Relaxed structures: Fm-3m Rb2S(110) on Fd-3m Si(110)

1 cell of Rb2S(110) on 2 of Si(110), with [1-10] along [001]; the film is strained by −0.5% and −0.5% in the plane and +0.5% along its normal. The learned potential PET-MAD placed the film on the substrate, for up to three pairs of terminations. DFT then relaxed up to 6 Å on each side of the interface, with the rest of the substrate held and the rest of the film rigid, and the same atoms of each slab alone.

The strained slab of Fm-3m Rb2S(110) alone (14 Rb and 7 S atoms), relaxed in r2SCAN+rVV10:
21
Lattice="0 5.431 0 -7.6806 0 0 0 0 30.24" pbc="T T F"
Rb -5.863 5.276 6.848
Rb -1.837 5.28 6.842
S -0.011 2.562 7.079
S -3.847 5.275 9.537
Rb -5.75 2.56 9.682
Rb -1.94 2.559 9.687
S -0.002 2.558 12.377
Rb -5.762 5.274 12.377
Rb -1.922 5.274 12.377
Rb -5.762 2.558 15.119
Rb -1.922 2.558 15.119
S -3.842 5.274 15.119
S -0.002 2.558 17.86
Rb -5.762 5.274 17.86
Rb -1.922 5.274 17.86
Rb -1.94 2.558 20.55
Rb -5.75 2.559 20.556
S -3.848 5.275 20.701
S -0.013 2.561 23.16
Rb -5.865 5.276 23.388
Rb -1.84 5.28 23.398
